Relaxed structures from a DFT study of the reaction N (adatom) + P (top layer) → N (top layer) + P (adatom) (an adatom's exchange into the top layer) on clean GaP(110)

They can include metastable forms and reference structures, such as a clean host or a free molecule. Learned potentials proposed many of the starting structures, and made any amorphous part.

A slab (Ga30H12NP30, net moment 1 μB), relaxed in r2SCAN+rVV10 with the first 24 atoms held:
73
Lattice="11.5332 0 0 0 10.8736 0 0 0 22.5" pbc="T T F"
H 1.922 3.625 6
H 5.767 3.625 6
H 9.611 3.625 6
H 1.922 9.062 6
H 5.767 9.062 6
H 9.611 9.062 6
H 0 0.534 6.114
H 3.844 0.534 6.114
H 7.689 0.534 6.114
H 0 5.97 6.114
H 3.844 5.97 6.114
H 7.689 5.97 6.114
P 0 1.359 7.282
P 3.844 1.359 7.282
P 7.689 1.359 7.282
Ga 1.922 2.718 7.282
Ga 5.767 2.718 7.282
Ga 9.611 2.718 7.282
P 0 6.796 7.282
P 3.844 6.796 7.282
P 7.689 6.796 7.282
Ga 1.922 8.155 7.282
Ga 5.767 8.155 7.282
Ga 9.611 8.155 7.282
P 1.924 4.018 9.211
P 5.766 4.009 9.224
P 9.607 4.016 9.208
Ga 3.85 5.375 9.177
Ga 7.683 5.377 9.185
Ga 11.53 5.369 9.167
P 5.771 9.445 9.225
P 9.603 9.446 9.221
P 1.927 9.458 9.207
Ga 3.852 10.81 9.176
Ga 7.688 10.816 9.184
Ga 11.53 10.803 9.172
P 0.005 1.28 11.109
P 3.846 1.274 11.125
P 7.697 1.285 11.133
Ga 1.928 2.647 11.101
Ga 5.769 2.644 11.128
Ga 9.619 2.643 11.095
P 0 6.733 11.089
P 3.844 6.716 11.123
Ga 1.923 8.082 11.091
Ga 5.773 8.086 11.134
Ga 9.591 8.077 11.121
P 7.677 6.687 11.157
P 1.913 4.025 13.026
P 9.65 4.046 12.985
P 1.9 9.441 13.02
P 9.606 9.465 13.04
P 5.743 3.999 13.076
Ga 0.015 5.423 13.058
Ga 3.842 5.39 13.107
P 5.775 9.484 13.058
Ga 3.815 10.796 13.093
Ga 11.525 10.823 13.078
Ga 7.707 10.863 13.149
Ga 7.692 5.351 13.17
Ga 1.846 2.261 14.515
Ga 5.462 2.264 14.587
Ga 1.918 7.704 14.552
Ga 5.767 7.719 14.555
Ga 9.609 7.711 14.552
Ga 9.895 2.562 14.73
P 11.53 6.561 15.139
P 0.008 1.076 15.168
P 3.656 1.055 15.183
P 7.406 1.198 15.22
P 3.843 6.58 15.158
P 7.688 6.59 15.184
N 8.32 2.46 15.664

A slab (Ga30H12NP30, net moment 1 μB), relaxed in r2SCAN+rVV10 with the first 24 atoms held:
73
Lattice="11.5332 0 0 0 10.8736 0 0 0 22.5" pbc="T T F"
H 1.922 3.625 6
H 5.767 3.625 6
H 9.611 3.625 6
H 1.922 9.062 6
H 5.767 9.062 6
H 9.611 9.062 6
H 0 0.534 6.114
H 3.844 0.534 6.114
H 7.689 0.534 6.114
H 0 5.97 6.114
H 3.844 5.97 6.114
H 7.689 5.97 6.114
P 0 1.359 7.282
P 3.844 1.359 7.282
P 7.689 1.359 7.282
Ga 1.922 2.718 7.282
Ga 5.767 2.718 7.282
Ga 9.611 2.718 7.282
P 0 6.796 7.282
P 3.844 6.796 7.282
P 7.689 6.796 7.282
Ga 1.922 8.155 7.282
Ga 5.767 8.155 7.282
Ga 9.611 8.155 7.282
P 1.927 4.016 9.209
P 5.767 4.009 9.224
P 9.609 4.018 9.211
Ga 0.004 5.369 9.167
Ga 3.85 5.377 9.185
Ga 7.684 5.375 9.177
P 1.93 9.446 9.221
P 5.761 9.445 9.224
P 9.606 9.458 9.207
Ga 0.004 10.803 9.172
Ga 3.845 10.817 9.185
Ga 7.681 10.81 9.176
P 3.837 1.285 11.135
P 7.688 1.275 11.124
P 11.528 1.28 11.109
Ga 1.914 2.643 11.096
Ga 5.764 2.644 11.129
Ga 9.606 2.647 11.1
P 0 6.734 11.089
P 7.689 6.717 11.122
Ga 1.942 8.078 11.122
Ga 5.759 8.086 11.134
Ga 9.61 8.082 11.09
P 3.855 6.686 11.157
P 1.883 4.045 12.986
P 9.619 4.026 13.025
P 9.634 9.441 13.019
P 1.931 9.468 13.041
P 5.79 3.999 13.076
Ga 7.691 5.391 13.106
Ga 11.519 5.422 13.058
P 5.76 9.484 13.056
Ga 0.009 10.823 13.079
Ga 7.72 10.795 13.09
Ga 3.841 5.351 13.171
Ga 3.832 10.867 13.153
Ga 9.682 2.261 14.512
Ga 6.068 2.265 14.587
Ga 1.925 7.712 14.551
Ga 5.767 7.719 14.554
Ga 9.616 7.705 14.551
Ga 1.632 2.561 14.73
P 0.005 6.562 15.138
P 7.874 1.054 15.18
P 11.519 1.076 15.168
P 4.127 1.202 15.227
P 3.846 6.591 15.184
P 7.691 6.58 15.157
N 3.206 2.46 15.664

A slab (Ga30H12NP30, net moment 1 μB), relaxed in r2SCAN+rVV10 with the first 24 atoms held:
73
Lattice="11.5332 0 0 0 10.8736 0 0 0 22.5" pbc="T T F"
H 1.922 3.625 6
H 5.767 3.625 6
H 9.611 3.625 6
H 1.922 9.062 6
H 5.767 9.062 6
H 9.611 9.062 6
H 0 0.534 6.114
H 3.844 0.534 6.114
H 7.689 0.534 6.114
H 0 5.97 6.114
H 3.844 5.97 6.114
H 7.689 5.97 6.114
P 0 1.359 7.282
P 3.844 1.359 7.282
P 7.689 1.359 7.282
Ga 1.922 2.718 7.282
Ga 5.767 2.718 7.282
Ga 9.611 2.718 7.282
P 0 6.796 7.282
P 3.844 6.796 7.282
P 7.689 6.796 7.282
Ga 1.922 8.155 7.282
Ga 5.767 8.155 7.282
Ga 9.611 8.155 7.282
P 1.925 4.025 9.207
P 5.767 4.013 9.229
P 9.605 4.021 9.204
Ga 3.848 5.38 9.182
Ga 7.688 5.384 9.192
Ga 11.527 5.375 9.169
P 1.928 9.448 9.213
P 5.771 9.439 9.226
P 9.603 9.444 9.224
Ga 0 10.796 9.153
Ga 3.851 10.807 9.18
Ga 7.686 10.811 9.18
P 0.007 1.274 11.063
P 3.84 1.273 11.129
P 7.698 1.296 11.116
Ga 5.762 2.644 11.134
Ga 9.632 2.647 11.086
Ga 1.919 2.655 11.093
P 3.842 6.712 11.137
P 11.524 6.73 11.103
Ga 1.915 8.084 11.111
Ga 5.775 8.072 11.133
Ga 9.601 8.097 11.142
P 7.693 6.682 11.178
P 1.909 4.028 13.028
P 9.65 3.962 13.023
P 1.891 9.456 13.043
P 5.781 9.48 13.044
Ga 0.011 0.017 13.086
P 5.748 3.974 13.1
Ga 3.845 5.372 13.121
Ga 11.52 5.388 13.057
P 9.634 9.502 13.083
Ga 3.82 10.787 13.097
Ga 7.713 10.858 13.096
Ga 7.714 5.312 13.181
Ga 1.765 2.168 14.409
N 0.105 1.337 14.461
Ga 5.484 2.222 14.612
Ga 1.918 7.697 14.552
Ga 5.776 7.722 14.553
Ga 9.614 7.711 14.561
Ga 10.138 2.386 14.714
P 11.529 6.551 15.132
P 7.336 0.965 15.231
P 3.605 1.055 15.185
P 3.851 6.587 15.16
P 7.694 6.584 15.179
P 8.506 2.429 16.288
